Relaxed surfaces of CdP2 (P43212)

Miller indices refer to the conventional cell with roughly a = 5.3 Å, c = 19.7 Å. A slab's termination, or an adsorbate's site, needn't be the most stable one. Unless it was free, the lattice is the bulk crystal's, which may come from another functional.

A (112) slab (24 Cd and 48 P atoms), relaxed in PBEsol:
72
Lattice="7.4563 0 0 0 21.0499 0 0 0 23.5715" pbc="T T F"
P 3.961 14.636 7.09
P 7.362 14.659 7.402
P 3.461 20.891 7.508
P 7.423 4.255 7.627
P 4.009 10.596 7.616
P 3.869 4.218 7.726
P 5.575 5.328 7.812
Cd 1.994 15.963 7.901
Cd 1.227 0.587 8.246
P 1.729 8.05 8.153
P 5.531 15.475 8.264
Cd 6.27 11.096 8.505
Cd 4.492 1.877 8.573
Cd 2.975 12.695 8.603
Cd 5.638 17.925 8.602
P 7.066 2.416 8.746
Cd 1.92 5.585 8.733
P 0.4 13.02 8.777
P 3.454 9.065 9.053
P 3.689 19.436 9.101
P 0.022 8.897 9.219
P 1.957 18.09 9.238
P 0.183 19.353 9.173
Cd 5.413 7.426 9.258
P 0.155 2.896 10.848
Cd 5.505 15.124 10.835
P 3.715 2.817 10.927
P 1.938 4.136 10.934
P 0.013 13.495 10.879
P 3.543 13.489 11.016
P 0.325 9.294 11.343
P 7.109 19.856 11.279
Cd 4.574 20.19 11.395
Cd 2.86 9.612 11.503
Cd 1.94 16.939 11.559
P 5.496 6.58 11.729
P 1.767 14.43 11.842
Cd 5.668 4.071 12.012
Cd 6.589 11.398 12.069
Cd 0.846 0.821 12.177
P 4.053 11.717 12.228
P 3.38 1.154 12.293
P 7.271 7.521 12.556
P 5.666 16.874 12.637
P 7.443 18.193 12.644
Cd 1.777 5.886 12.736
P 3.741 7.516 12.693
P 3.883 18.114 12.724
P 5.685 2.92 14.333
Cd 1.685 13.584 14.313
P 3.911 1.657 14.399
P 3.751 12.113 14.352
P 7.417 1.574 14.47
P 7.182 11.945 14.519
P 4.128 7.99 14.794
Cd 5.649 15.425 14.838
P 3.338 18.594 14.826
Cd 1.91 3.086 14.969
Cd 6.703 8.315 14.969
Cd 0.763 19.133 14.999
Cd 2.542 9.914 15.067
P 1.803 5.535 15.307
Cd 4.955 20.423 15.325
P 5.457 12.96 15.418
Cd 5.722 5.047 15.67
P 1.847 15.682 15.76
P 0.141 16.792 15.846
P 3.695 16.755 15.944
P 0.281 10.415 15.955
P 7.189 0.12 16.063
P 3.634 6.351 16.169
P 0.233 6.375 16.482

A (001) slab (8 Cd and 16 P atoms), relaxed in PBEsol:
24
Lattice="5.2724 0 0 0 5.2724 0 0 0 32.1645" pbc="T T F"
P 1.48 1.243 7.322
Cd 3.311 4.801 7.616
P 0.196 0.145 8.69
P 2.513 2.659 8.701
P 1.043 3.74 9.887
Cd 4.487 1.971 10.215
Cd 2.009 4.433 12.11
P 3.792 0.981 12.43
P 0.146 0.078 13.631
P 2.78 2.499 13.61
P 1.157 1.595 14.812
Cd 4.642 3.413 15.129
Cd 1.859 0.63 17.035
P 3.677 4.116 17.352
P 5.195 5.126 18.533
P 2.773 2.492 18.555
P 4.291 1.48 19.734
Cd 0.839 3.263 20.055
Cd 3.302 0.786 21.949
P 1.532 4.23 22.278
P 2.613 2.76 23.463
P 5.128 5.076 23.474
Cd 0.472 1.961 24.549
P 4.03 3.792 24.843

A (101) slab (24 Cd and 48 P atoms), relaxed in PBEsol:
72
Lattice="5.2724 0 0 0 20.3789 0 0 0 29.4504" pbc="T T F"
P 2.312 11.592 7.247
P 1.026 10.075 7.915
Cd 1.146 13.793 7.877
P 4.644 0.022 8.095
P 5.174 5.726 8.247
P 2.698 15.847 8.248
Cd 1.611 7.629 8.38
Cd 0.96 1.898 8.739
P 4.231 14.45 9.07
P 3.004 0.371 9.41
P 0.978 4.315 9.505
P 3.682 6.692 9.619
Cd 3.457 12.068 9.562
Cd 0.868 19.035 9.711
P 0.14 10.426 9.882
P 1.674 16.623 10.024
P 2.637 5.156 10.743
P 0.005 15.314 10.755
P 1.608 11.361 11.186
Cd 4.529 3.476 11.258
Cd 4.43 8.471 11.255
P 3.679 1.076 11.39
Cd 3.357 16.543 11.959
P 5.244 20.065 12
Cd 0.708 13.413 12.318
P 2.516 9.762 12.381
Cd 1.955 6.043 13.068
P 0.992 8.371 13.051
Cd 1.849 0.941 13.181
P 4.305 18.501 13.254
P 0.082 4.346 13.544
P 2.597 14.626 13.556
P 4.183 13.185 14.118
Cd 3.459 10.801 14.54
P 2.76 19.348 14.532
P 1.115 2.824 14.709
P 3.751 5.299 14.741
P 0.124 9.154 14.918
Cd 0.822 17.701 14.91
P 1.547 15.317 15.332
P 2.719 3.777 15.907
P 5.233 13.876 15.894
P 1.669 10.001 16.196
Cd 4.486 7.182 16.27
Cd 4.591 2.08 16.382
P 3.628 20.131 16.4
Cd 3.344 15.089 17.132
P 5.152 18.74 17.07
P 2.608 8.437 17.451
Cd 0.721 11.959 17.492
P 1.043 7.047 18.06
Cd 1.893 4.646 18.192
Cd 1.794 20.03 18.195
P 4.244 17.141 18.265
P 0.001 2.967 18.707
P 2.641 13.187 18.695
P 4.31 11.878 19.426
P 2.776 18.076 19.569
Cd 3.504 9.466 19.739
P 1.046 1.431 19.831
P 3.614 3.808 19.945
Cd 0.821 16.434 19.888
P 0.368 7.752 20.04
P 1.595 14.052 20.38
Cd 3.596 6.224 20.711
Cd 4.247 0.494 21.07
P 2.538 2.397 21.203
P 0.062 12.655 21.202
P 2.008 8.101 21.355
P 3.662 18.427 21.535
Cd 3.782 14.709 21.573
P 4.948 16.91 22.204

A (103) slab (24 Cd and 48 P atoms), relaxed in PBEsol:
72
Lattice="5.2724 0 0 0 25.2524 0 0 0 26.507" pbc="T T F"
P 0.317 9.722 6.875
P 0.036 2.346 7.888
Cd 4.515 7.739 7.891
Cd 3.719 11.132 7.884
P 4.144 13.626 8.021
P 2.327 14.893 8.051
P 1.219 0.568 8.327
Cd 3.407 17.002 8.582
Cd 1.747 4.002 8.72
P 1.566 9.923 8.663
P 5.246 20.731 9.108
P 0.958 6.363 9.223
P 2.427 7.959 9.241
P 3.802 2.758 9.511
P 3.886 22.217 9.542
Cd 4.751 24.582 9.65
P 2.736 0.903 9.942
P 4.444 18.811 9.864
P 5.026 13.506 10.007
P 1.446 14.938 10.085
Cd 0.635 11.175 10.647
Cd 1.938 21.327 10.822
Cd 0.881 17.222 10.967
P 0.054 6.277 11.249
P 2.774 18.949 11.254
Cd 4.442 3.896 11.644
Cd 3.383 7.926 11.626
Cd 3.236 14.114 11.732
P 4.112 10.249 12.246
P 0.03 24.298 12.25
Cd 1.922 0.837 12.347
P 2.48 11.741 12.34
P 1.568 6.54 12.787
P 0.996 22.457 12.853
P 1.001 3.024 13.229
P 2.514 4.584 13.195
P 5.15 17.316 13.312
P 3.637 18.876 13.278
P 4.204 15.36 13.72
P 3.633 24.696 13.654
P 5.116 10.159 14.167
Cd 4.558 21.064 14.16
P 1.476 11.651 14.261
P 2.666 22.855 14.257
Cd 0.6 7.787 14.775
Cd 0.747 13.974 14.881
Cd 1.806 18.004 14.863
P 0.138 2.952 15.253
P 2.69 15.623 15.258
Cd 3.517 4.678 15.54
Cd 4.574 0.573 15.685
Cd 3.271 10.725 15.86
P 4.082 6.963 16.422
P 2.39 8.394 16.5
P 1.808 3.089 16.643
P 0.1 20.997 16.565
Cd 2.115 22.571 16.857
P 1.166 19.142 16.996
P 1.25 24.936 16.965
P 5.063 13.941 17.266
P 3.595 15.537 17.284
P 2.61 1.17 17.399
P 4.202 11.978 17.844
Cd 4.383 17.899 17.787
Cd 0.77 4.898 17.925
P 3.855 21.332 18.18
P 4.963 7.008 18.456
P 1.507 8.274 18.486
Cd 1.083 10.769 18.623
Cd 1.879 14.161 18.616
P 2.672 19.554 18.619
P 2.953 12.178 19.632

A (223) slab (48 Cd and 96 P atoms), relaxed in PBEsol with the first 60 atoms held:
144
Lattice="7.4563 0 0 3.7281 40.928 0 0 0 25.6421" pbc="T T F"
Cd 5.49 29.092 10.725
P 3.886 5.078 10.803
P 5.679 6.304 10.776
P 4.082 11.427 10.752
P 7.463 5.004 10.939
Cd 6.63 11.732 10.854
P 3.735 20.344 11.093
Cd 2.902 13.616 11.178
P 7.614 20.269 11.229
P 7.81 13.92 11.28
P 1.951 19.043 11.255
Cd 5.49 37.183 11.306
P 3.374 0.988 11.481
P 1.777 8.75 11.471
P 7.449 35.531 11.532
Cd 0.826 1.301 11.555
P 3.57 35.523 11.686
Cd 9.422 39.012 11.825
Cd 1.966 6.29 11.999
P 3.57 9.779 12.138
Cd 4.554 3.073 12.27
P 7.102 3.386 12.343
P 7.449 9.771 12.293
P 9.234 36.552 12.354
Cd 5.49 8.119 12.519
P 7.81 31.382 12.545
P 7.614 25.032 12.596
P 9.407 26.259 12.569
Cd 2.902 31.686 12.647
P 3.735 24.958 12.732
P 7.463 40.298 12.886
Cd 6.63 33.57 12.971
P 5.679 38.998 13.048
P 3.886 40.224 13.022
Cd 5.49 16.21 13.099
P 4.082 33.875 13.073
P 7.449 14.558 13.325
P 7.102 20.942 13.274
Cd 4.554 21.255 13.348
P 5.505 28.705 13.264
P 3.57 14.549 13.479
Cd 1.966 18.038 13.619
Cd 5.694 26.245 13.792
P 7.298 29.734 13.931
P 1.777 15.579 14.147
Cd 8.283 23.028 14.063
P 3.374 23.341 14.136
P 3.721 29.725 14.086
P 7.81 10.408 14.338
Cd 9.219 28.073 14.312
P 7.614 4.059 14.389
P 1.951 5.285 14.362
Cd 2.902 10.713 14.44
P 3.735 3.985 14.525
P 7.463 19.325 14.679
Cd 6.63 12.597 14.764
P 5.679 18.024 14.841
P 3.886 19.251 14.815
P 4.082 12.902 14.866
Cd 9.219 36.165 14.892
P 3.673 5.86 7.324
P 7.684 5.895 7.37
P 1.891 7.055 7.544
P 7.217 1.726 7.65
P 3.929 36.297 7.713
P 7.356 36.333 7.977
P 5.534 9.636 8.204
Cd 5.669 7.102 8.27
Cd 4.991 2.484 8.37
Cd 9.424 37.704 8.38
P 7.235 10.677 8.638
Cd 0.778 3.757 8.725
P 3.768 10.74 8.718
P 4.049 32.234 8.741
P 5.536 37.266 8.735
P 3.346 4.296 8.797
Cd 1.786 9.191 8.892
Cd 5.628 39.733 8.913
P 7.473 25.978 9.206
P 5.642 27.097 9.205
P 7.415 0.354 9.326
P 3.877 0.309 9.404
P 3.918 26.013 9.35
Cd 10.445 34.467 9.376
P 3.846 15.384 9.495
P 3.481 21.75 9.467
P 9.21 29.837 9.474
Cd 6.325 32.833 9.515
P 7.858 34.826 9.502
P 9.383 39.975 9.475
P 7.293 15.412 9.746
Cd 1.899 16.807 10.122
Cd 8.684 22.459 10.178
Cd 9.397 27.426 10.209
P 3.528 30.827 10.302
P 5.47 16.314 10.535
Cd 4.513 23.803 10.48
P 7.482 30.713 10.488
P 7.081 24.32 10.563
Cd 5.658 18.768 10.682
P 7.066 0.014 15.05
Cd 5.653 5.458 15.051
P 5.521 7.895 15.089
P 3.751 34.538 15.131
Cd 4.482 0.539 15.151
P 7.256 34.427 15.317
Cd 1.26 1.832 15.442
Cd 5.66 37.827 15.411
Cd 1.809 7.366 15.657
P 7.284 8.889 15.861
P 3.778 8.875 16.005
P 5.664 25.249 16.145
P 4.126 30.416 16.122
Cd 10.054 32.415 16.101
P 5.479 35.415 16.145
P 3.477 2.6 16.19
P 3.885 23.988 16.218
P 7.42 23.936 16.31
Cd 6.717 30.768 16.253
P 7.64 39.24 16.261
P 9.365 38.16 16.41
P 3.736 39.283 16.405
Cd 1.722 15 16.689
Cd 9.365 25.492 16.725
P 3.775 13.507 16.943
P 3.34 19.941 16.854
Cd 8.221 20.462 16.941
P 9.26 27.963 16.875
P 7.774 33.01 16.869
P 7.246 13.422 17.108
Cd 5.651 16.841 17.182
Cd 5.696 27.525 17.235
Cd 4.963 21.781 17.251
P 3.625 28.896 17.634
Cd 6.328 10.321 17.926
P 5.484 14.433 17.937
P 7.203 22.534 17.95
P 7.654 28.93 17.906
Cd 2.661 11.356 17.96
P 7.643 18.221 18.043
P 4.084 9.278 18.102
P 1.903 17.121 18.084
P 3.72 18.257 18.184
P 7.851 12.072 18.718

A (110) slab (24 Cd and 48 P atoms), relaxed in PBEsol:
72
Lattice="7.4563 0 0 0 19.6851 0 0 0 26.2721" pbc="T T F"
P 1.886 8.506 7.601
P 5.57 11.18 7.601
P 3.656 7.275 7.678
P 0.216 7.353 7.732
P 7.24 12.332 7.732
P 3.801 12.41 7.678
Cd 5.638 8.735 8.273
Cd 1.818 10.95 8.273
P 7.168 3.264 9.089
P 0.288 16.421 9.089
Cd 0.748 5.519 9.48
P 3.315 6.114 9.486
P 4.141 13.571 9.486
Cd 6.708 14.166 9.48
Cd 5.001 4.302 9.588
Cd 2.455 15.383 9.588
P 5.651 8.541 10.87
P 1.806 11.145 10.87
Cd 1.903 0.99 11.08
P 7.403 2.53 11.136
P 0.054 17.155 11.136
Cd 5.553 18.695 11.08
P 3.866 7.359 11.247
P 3.591 12.326 11.247
P 3.885 2.527 11.267
P 7.43 7.286 11.327
P 0.026 12.399 11.327
P 3.571 17.158 11.267
P 5.647 1.36 11.766
P 1.809 18.325 11.766
Cd 1.915 8.846 11.946
Cd 5.541 10.839 11.946
Cd 0.794 3.974 13.048
Cd 6.662 15.711 13.048
P 3.339 3.664 13.097
P 4.118 16.021 13.097
Cd 4.522 5.868 13.224
P 7.067 6.178 13.175
P 0.389 13.507 13.175
Cd 2.934 13.817 13.224
Cd 5.643 0.996 14.326
Cd 1.813 18.689 14.326
P 1.919 8.482 14.506
P 5.537 11.203 14.506
P 3.702 2.557 14.945
P 3.755 17.128 14.945
P 0.137 2.483 15.026
P 0.157 7.316 15.005
P 7.299 12.369 15.005
P 7.319 17.202 15.026
P 3.675 7.313 15.137
P 3.782 12.372 15.137
Cd 5.631 8.852 15.192
Cd 1.825 10.833 15.192
P 1.923 1.302 15.402
P 5.534 18.383 15.402
Cd 1.273 5.541 16.684
Cd 6.183 14.144 16.684
P 7.043 3.729 16.787
Cd 4.477 4.323 16.792
Cd 2.98 15.362 16.792
P 0.413 15.956 16.787
P 3.44 6.579 17.183
P 4.017 13.106 17.183
Cd 1.91 1.107 17.999
Cd 5.546 18.578 17.999
P 3.945 2.489 18.54
P 3.512 17.196 18.54
P 7.384 2.567 18.594
P 0.072 17.118 18.594
P 5.614 1.337 18.671
P 1.842 18.348 18.671

A (113) slab (32 Cd and 64 P atoms), relaxed in PBEsol with the first 36 atoms held:
96
Lattice="7.4563 0 0 3.7281 22.6405 0 0 0 26.99" pbc="T T F"
P 5.679 18.046 11.26
P 7.463 19.348 11.411
P 3.886 19.243 11.526
Cd 4.554 0.451 11.693
P 7.102 0.737 11.838
Cd 1.966 3.64 12.194
P 4.082 8.926 12.203
P 3.721 13.198 12.205
P 1.777 6.154 12.266
Cd 6.63 9.198 12.375
P 7.298 13.152 12.353
Cd 9.219 14.856 12.378
Cd 5.49 5.292 13.133
Cd 2.902 10.951 13.137
P 3.57 6.996 13.158
P 5.505 13.994 13.246
P 7.449 6.951 13.307
P 7.81 11.222 13.308
Cd 5.694 16.508 13.317
P 3.374 19.411 13.673
Cd 8.283 19.697 13.819
P 0.158 0.905 13.986
P 3.735 0.8 14.1
P 1.951 2.102 14.251
P 9.407 16.204 14.502
P 3.735 17.506 14.653
P 7.614 17.402 14.767
Cd 4.554 21.249 14.934
P 7.102 21.536 15.08
Cd 5.694 1.798 15.436
P 7.81 7.084 15.445
P 7.449 11.356 15.446
P 5.505 4.313 15.507
Cd 2.902 7.356 15.616
P 3.57 11.311 15.595
Cd 5.49 13.014 15.62
P 7.104 0.452 7.001
Cd 4.765 0.766 7.768
P 3.675 4.616 7.778
P 7.579 4.561 7.839
P 1.823 5.648 8.108
P 3.776 21.326 8.084
P 7.559 21.051 8.207
Cd 0.821 2.159 8.392
P 3.338 2.636 8.606
P 9.521 20.212 8.56
P 7.74 10.785 8.698
P 7.701 14.973 8.681
P 5.434 8.222 8.84
P 3.593 14.923 8.979
Cd 5.639 5.707 9.079
Cd 2.571 11.153 9.583
Cd 5.697 16.151 9.607
Cd 6.71 12.834 9.827
P 7.178 9.065 9.869
Cd 1.676 7.396 9.956
P 9.26 15.711 9.976
P 3.738 8.876 10.056
P 4.114 13.08 10.052
Cd 9.417 18.206 10.17
P 7.128 21.249 10.375
Cd 4.614 21.529 10.613
P 7.466 2.642 10.842
P 3.888 2.74 10.753
P 5.677 3.944 11.022
Cd 1.787 3.532 16.318
P 7.284 5.168 16.423
Cd 6.591 9.081 16.366
P 9.233 12.227 16.46
P 3.754 5.136 16.565
P 4.058 9.377 16.56
Cd 9.498 14.786 16.675
P 7.041 17.549 16.916
Cd 4.442 17.886 17.152
P 7.615 21.663 17.248
P 3.689 21.535 17.351
P 5.677 0.237 17.469
P 5.682 14.589 17.606
Cd 8.624 19.274 17.74
P 7.501 15.732 18.013
Cd 1.904 0.338 18.103
P 3.906 15.594 18.205
Cd 9.037 10.78 18.528
P 3.444 19.761 18.55
P 4.121 5.261 18.721
P 3.719 9.433 18.713
P 1.783 2.72 18.764
Cd 5.737 12.396 18.758
Cd 6.721 5.552 18.941
P 7.128 9.217 18.899
Cd 5.682 2.183 19.072
Cd 2.483 7.109 19.205
P 3.598 3.399 19.775
P 5.428 10.23 19.869
P 7.649 3.35 20.053
P 7.695 7.543 20.166

A (111) slab (24 Cd and 48 P atoms), relaxed in PBEsol with the first 28 atoms held:
72
Lattice="7.4563 0 0 3.7281 20.035 0 0 0 25.1888" pbc="T T F"
Cd 2.902 14.418 10.598
P 7.81 14.731 10.673
P 5.679 7.1 10.853
P 3.886 5.881 10.989
P 7.463 5.819 11.131
P 9.234 9.598 11.326
P 3.57 10.683 11.899
P 3.374 1.868 12.031
Cd 0.826 2.186 12.076
Cd 1.966 7.196 12.072
P 7.449 10.688 12.053
Cd 5.49 17.174 12.28
Cd 5.49 9.063 12.426
Cd 4.554 4.016 12.63
Cd 9.422 19.041 12.634
P 7.102 4.334 12.675
P 7.449 15.549 12.653
P 3.57 15.554 12.807
P 9.234 16.639 13.38
P 3.735 0.383 13.575
P 0.158 0.321 13.717
P 5.679 19.137 13.853
P 7.81 11.506 14.033
Cd 2.902 11.819 14.108
Cd 6.63 13.724 14.261
P 4.082 14.037 14.336
P 1.951 6.406 14.516
P 7.614 5.187 14.652
P 3.683 6.385 7.455
P 7.702 6.45 7.557
P 1.913 7.615 7.553
P 5.544 10.23 8.038
P 7.203 2.284 8.148
Cd 5.664 7.715 8.302
P 7.216 11.314 8.445
P 3.765 11.389 8.393
Cd 9.241 9.859 8.723
Cd 4.973 3.096 8.79
P 3.848 16.024 8.771
Cd 8.234 4.397 9.024
P 7.294 16.087 9.02
P 3.341 4.948 9.052
Cd 9.361 17.499 9.267
P 5.47 17.055 9.716
Cd 5.619 19.521 9.664
P 7.402 1.069 9.938
P 3.864 1.028 10.019
P 9.37 19.821 10.21
P 4.046 12.209 10.379
Cd 6.537 12.607 10.556
P 3.668 5.053 14.81
P 5.519 9.037 15.004
Cd 5.594 6.582 15.168
Cd 1.812 8.589 15.632
P 7.032 1.19 15.68
Cd 4.441 1.717 15.746
P 7.282 10.107 15.675
P 3.79 10.117 15.828
Cd 1.207 3.045 15.92
Cd 9.164 16.294 15.962
P 3.774 14.849 16.342
Cd 5.629 18.164 16.286
P 7.247 14.753 16.52
P 3.426 3.857 16.616
P 7.64 19.588 17.015
P 9.366 18.517 17.18
P 3.713 19.677 17.159
P 5.486 15.836 17.256
Cd 2.646 12.798 17.547
Cd 6.408 11.729 17.583
P 4.122 10.777 17.843
P 7.854 13.577 18.274

A (111) slab (24 Cd and 48 P atoms), relaxed in PBEsol with the first 28 atoms held:
72
Lattice="7.4563 0 0 3.7281 20.035 0 0 0 25.1888" pbc="T T F"
Cd 2.902 14.418 10.598
P 7.81 14.731 10.673
P 5.679 7.1 10.853
P 3.886 5.881 10.989
P 7.463 5.819 11.131
P 9.234 9.598 11.326
P 3.57 10.683 11.899
P 3.374 1.868 12.031
Cd 0.826 2.186 12.076
Cd 1.966 7.196 12.072
P 7.449 10.688 12.053
Cd 5.49 17.174 12.28
Cd 5.49 9.063 12.426
Cd 4.554 4.016 12.63
Cd 9.422 19.041 12.634
P 7.102 4.334 12.675
P 7.449 15.549 12.653
P 3.57 15.554 12.807
P 9.234 16.639 13.38
P 3.735 0.383 13.575
P 0.158 0.321 13.717
P 5.679 19.137 13.853
P 7.81 11.506 14.033
Cd 2.902 11.819 14.108
Cd 6.63 13.724 14.261
P 4.082 14.037 14.336
P 1.951 6.406 14.516
P 7.614 5.187 14.652
P 3.666 6.394 7.465
P 7.677 6.418 7.498
P 1.879 7.595 7.577
P 5.545 10.223 8.033
P 7.202 2.288 8.147
Cd 5.669 7.704 8.298
P 7.216 11.312 8.439
P 3.764 11.372 8.397
Cd 9.236 9.849 8.722
Cd 4.971 3.097 8.789
P 3.842 16.032 8.769
Cd 8.229 4.403 9.029
P 7.284 16.079 9.012
P 3.337 4.947 9.052
Cd 9.347 17.5 9.258
P 5.467 17.059 9.718
Cd 5.623 19.523 9.656
P 7.406 1.069 9.932
P 3.867 1.029 10.019
P 9.372 19.82 10.209
P 4.045 12.208 10.377
Cd 6.54 12.603 10.547
P 3.669 5.054 14.809
P 5.518 9.038 15.004
Cd 5.597 6.586 15.17
Cd 1.806 8.592 15.626
P 7.032 1.187 15.68
P 7.276 10.115 15.68
Cd 4.442 1.707 15.751
P 3.783 10.115 15.821
Cd 1.202 3.046 15.916
Cd 9.173 16.281 15.961
Cd 5.633 18.158 16.287
P 3.77 14.819 16.352
P 7.239 14.751 16.524
P 3.425 3.85 16.607
P 7.63 19.593 17.033
P 9.353 18.513 17.17
P 3.705 19.665 17.151
P 5.477 15.83 17.262
Cd 2.653 12.763 17.549
Cd 6.327 11.726 17.606
P 4.081 10.709 17.873
P 7.845 13.544 18.244

A (215) slab (48 Cd and 96 P atoms), relaxed in PBEsol with the first 52 atoms held:
144
Lattice="11.7894 0 0 0 22.9454 0 0 0 27.3403" pbc="T T F"
Cd 9.658 14.092 11.481
P 7.017 1.026 11.728
P 1.331 12.416 11.656
Cd 1.341 16.427 11.682
P 5.747 6.961 12.059
P 10.384 5.667 12.247
P 3.763 17.109 12.196
P 0.281 14.238 12.35
P 11.746 18.511 12.255
P 8.872 0.032 12.416
P 4.772 12.953 12.486
Cd 1.604 20.466 12.546
Cd 4.947 22.669 12.525
P 10.458 1.505 12.593
P 6.792 2.965 12.683
P 5.499 20.218 12.758
P 9.475 7.488 13.006
P 2.918 11.878 13.039
Cd 1.017 5.798 13.091
Cd 9.205 3.661 13.221
Cd 3.112 9.366 13.168
P 3.685 19.097 13.167
P 11.006 9.062 13.286
Cd 6.842 11.635 13.259
Cd 4.942 15.303 13.504
P 8.405 13.628 13.679
Cd 8.415 17.639 13.705
P 2.302 2.238 13.751
P 1.031 8.172 14.082
P 10.837 18.321 14.219
P 5.668 6.879 14.27
P 7.03 19.723 14.278
P 4.156 1.243 14.438
P 7.355 15.449 14.373
Cd 0.232 0.935 14.548
P 0.056 14.165 14.509
P 5.743 2.716 14.616
Cd 8.677 21.677 14.569
P 2.077 4.176 14.706
P 0.784 21.43 14.78
P 4.759 8.7 15.029
Cd 8.09 7.01 15.114
P 9.991 13.089 15.061
Cd 4.489 4.873 15.244
Cd 10.186 10.577 15.191
P 10.758 20.309 15.19
P 6.29 10.274 15.309
Cd 2.126 12.847 15.281
Cd 0.227 16.515 15.527
P 3.689 14.839 15.702
Cd 3.699 18.85 15.728
P 9.375 3.449 15.774
P 10.811 10.298 7.385
P 1.489 14.61 7.889
Cd 9.452 8.42 8.05
P 2.346 10.607 8.078
P 9.276 16.081 8.122
P 9.515 11.89 8.204
Cd 10.854 14.025 8.178
P 8.151 22.216 8.347
P 4.22 0.451 8.534
P 3.23 17.573 8.543
P 6.729 20.701 8.522
P 4.725 21.287 8.551
P 6.974 5.246 8.841
P 7.766 3.356 8.883
P 0.549 9.765 8.908
Cd 11.075 17.623 8.883
Cd 6.584 1.126 9.114
P 1.474 16.389 9.099
Cd 2.662 19.883 9.233
Cd 2.548 12.856 9.377
P 8.561 6.632 9.455
P 6.08 11.261 9.476
P 11.779 22.856 9.485
Cd 0.7 7.402 9.644
Cd 4.086 9.723 9.628
Cd 10.102 3.271 9.683
P 3.277 4.527 9.895
P 10.489 5.789 10.026
P 8.58 15.939 10.147
Cd 6.135 15.206 10.206
P 4.654 17.289 10.204
P 4.989 12.991 10.307
Cd 9.671 21.615 10.318
P 9.44 11.773 10.383
Cd 6.332 19.176 10.534
P 1.686 21.847 10.461
P 3.371 0.3 10.564
P 11.653 1.691 10.708
P 10.226 19.119 10.754
P 2.442 6.203 11.005
P 7.564 10.74 10.974
Cd 2.303 2.578 11.154
Cd 5.428 4.502 11.171
Cd 11.48 10.508 11.237
P 8.457 17.912 11.165
P 3.918 7.829 11.278
Cd 7.766 8.283 11.282
P 8.104 9.366 16.118
P 6.113 19.543 16.248
P 1.074 8.117 16.292
P 2.275 20.922 16.317
P 2.62 16.644 16.408
Cd 7.312 2.049 16.544
P 11.24 2.486 16.463
P 7.031 15.405 16.534
Cd 4.048 22.782 16.587
P 1.006 3.99 16.661
P 9.065 5.359 16.768
Cd 11.416 6.175 16.777
P 7.828 22.559 16.804
P 0.161 9.958 16.967
Cd 5.242 11.826 17.191
P 5.204 14.385 17.194
Cd 7.754 17.847 17.193
Cd 3.515 8.367 17.257
P 1.746 11.446 17.313
Cd 9.203 14.301 17.272
P 6.056 21.416 17.388
P 10.819 16.244 17.77
Cd 10.447 20.183 17.767
P 4.725 4.766 17.877
Cd 2.84 3.042 18.11
Cd 10.85 0.727 18.212
P 1.195 20.919 18.207
P 6.563 3.733 18.344
P 8.05 9.329 18.342
P 3.373 10.61 18.455
P 2.542 16.349 18.605
P 8.997 22.125 18.6
P 7.352 11.364 18.704
Cd 0.487 13.177 18.737
P 9.754 17.892 18.676
P 8.187 5.076 18.806
Cd 6.779 7.215 18.844
Cd 2.103 18.736 18.813
P 3.221 0.743 18.86
P 4.373 6.599 18.877
Cd 10.458 9.786 18.949
P 0.553 15.627 19.228
P 1.32 22.878 19.197
P 8.894 12.663 19.321
P 10.617 11.89 20.235
